Relaxed structures: Mg2WN3

In Mg2WN3, every W atom was replaced by Cr, Mo or Sb. Each began in the structure of Mg2WN3, and the atoms and the lattice relaxed within its symmetry.

Mg2WN3 (C2/c), unstable to distortion according to a learned potential, relaxed in PBEsol (our DFT code):
{"group": "C2/c", "cell": {"a": 9.518, "b": 6.156, "c": 5.414, "beta": 117.16}, "sites": [["Mg", "8f", 0.1649, 0.0811, 0.0771], ["N", "4e", 0, 0.1138, 0.25], ["N", "8f", 0.1602, 0.4246, 0.0732], ["W", "4e", 0, 0.4212, 0.25]]}

Mg2WN3 (C2/c), unstable to distortion according to a learned potential, relaxed in SG4 (VASP):
{"group": "C2/c", "cell": {"a": 9.503, "b": 6.148, "c": 5.411, "beta": 117.17}, "sites": [["Mg", "8f", 0.1647, 0.0811, 0.0768], ["N", "4e", 0, 0.1128, 0.25], ["N", "8f", 0.1609, 0.4244, 0.074], ["W", "4e", 0, 0.4211, 0.25]]}

Mg2WN3 (C2/c), unstable to distortion according to a learned potential, relaxed in HSE06 (our DFT code):
{"group": "C2/c", "cell": {"a": 9.525, "b": 6.142, "c": 5.408, "beta": 117.09}, "sites": [["Mg", "8f", 0.1656, 0.0808, 0.0774], ["N", "4e", 0, 0.1146, 0.25], ["N", "8f", 0.1599, 0.4253, 0.0728], ["W", "4e", 0, 0.42, 0.25]]}

Mg2CrN3 (C2/c), spin-polarized, unstable to distortion according to a learned potential, relaxed in PBEsol (our DFT code):
{"group": "C2/c", "cell": {"a": 9.221, "b": 5.944, "c": 5.45, "beta": 118.49}, "sites": [["Cr", "4e", 0, 0.4128, 0.25], ["Mg", "8f", 0.1689, 0.0848, 0.0824], ["N", "4e", 0, 0.1181, 0.25], ["N", "8f", 0.1475, 0.4358, 0.0587]]}

Mg2CrN3 (C2/c), spin-polarized, unstable to distortion according to a learned potential, relaxed in HSE06 (our DFT code):
{"group": "C2/c", "cell": {"a": 9.251, "b": 5.879, "c": 5.452, "beta": 117.87}, "sites": [["Cr", "4e", 0, 0.4047, 0.25], ["Mg", "8f", 0.173, 0.0857, 0.0815], ["N", "4e", 0, 0.117, 0.25], ["N", "8f", 0.1475, 0.4403, 0.063]]}

Mg2MoN3 (C2/c), unstable to distortion according to a learned potential, relaxed in PBEsol (our DFT code):
{"group": "C2/c", "cell": {"a": 9.513, "b": 6.147, "c": 5.413, "beta": 117.56}, "sites": [["Mg", "8f", 0.1653, 0.0819, 0.0786], ["Mo", "4e", 0, 0.4213, 0.25], ["N", "4e", 0, 0.1146, 0.25], ["N", "8f", 0.1598, 0.424, 0.0707]]}

Mg2MoN3 (C2/c), unstable to distortion according to a learned potential, relaxed in HSE06 (our DFT code):
{"group": "C2/c", "cell": {"a": 9.528, "b": 6.124, "c": 5.405, "beta": 117.54}, "sites": [["Mg", "8f", 0.1663, 0.0817, 0.0791], ["Mo", "4e", 0, 0.4197, 0.25], ["N", "4e", 0, 0.1159, 0.25], ["N", "8f", 0.1593, 0.4249, 0.07]]}

Mg2SbN3 (C2/c), relaxed in PBEsol (our DFT code):
{"group": "C2/c", "cell": {"a": 9.696, "b": 6.297, "c": 5.733, "beta": 119.33}, "sites": [["Mg", "8f", 0.1609, 0.0816, 0.0785], ["N", "4e", 0, 0.0953, 0.25], ["N", "8f", 0.1562, 0.4241, 0.0778], ["Sb", "4e", 0, 0.409, 0.25]]}

Mg2SbN3 (C2/c), relaxed in SG4 (VASP):
{"group": "C2/c", "cell": {"a": 9.663, "b": 6.296, "c": 5.718, "beta": 119.21}, "sites": [["Mg", "8f", 0.1609, 0.0816, 0.0783], ["N", "4e", 0, 0.0944, 0.25], ["N", "8f", 0.1567, 0.4236, 0.0785], ["Sb", "4e", 0, 0.4089, 0.25]]}

Mg2SbN3 (C2/c), relaxed in HSE06 (our DFT code):
{"group": "C2/c", "cell": {"a": 9.671, "b": 6.268, "c": 5.714, "beta": 119.35}, "sites": [["Mg", "8f", 0.1608, 0.0813, 0.0787], ["N", "4e", 0, 0.0968, 0.25], ["N", "8f", 0.1549, 0.4249, 0.0768], ["Sb", "4e", 0, 0.4096, 0.25]]}

Mg2CrN3 (C2/c), held on the lattice of Mg2WN3, spin-polarized, relaxed in r2SCAN (our DFT code):
{"group": "C2/c", "cell": {"a": 9.529, "b": 6.152, "c": 5.433, "beta": 117.3}, "sites": [["Cr", "4e", 0, 0.4058, 0.25], ["Mg", "8f", 0.1727, 0.0889, 0.0849], ["N", "4e", 0, 0.1226, 0.25], ["N", "8f", 0.1464, 0.4392, 0.0598]]}

Mg2CrN3 (C2/c), held on the lattice of Mg2WN3, spin-polarized, relaxed in PBEsol (our DFT code):
{"group": "C2/c", "cell": {"a": 9.518, "b": 6.156, "c": 5.414, "beta": 117.16}, "sites": [["Cr", "4e", 0, 0.4147, 0.25], ["Mg", "8f", 0.1691, 0.087, 0.0857], ["N", "4e", 0, 0.125, 0.25], ["N", "8f", 0.1454, 0.4368, 0.0534]]}

Mg2CrN3 (C2/c), held on the lattice of Mg2WN3, spin-polarized, relaxed in HSE06 (our DFT code):
{"group": "C2/c", "cell": {"a": 9.524, "b": 6.141, "c": 5.41, "beta": 117.09}, "sites": [["Cr", "4e", 0, 0.4047, 0.25], ["Mg", "8f", 0.1746, 0.09, 0.086], ["N", "4e", 0, 0.126, 0.25], ["N", "8f", 0.1456, 0.4404, 0.0596]]}
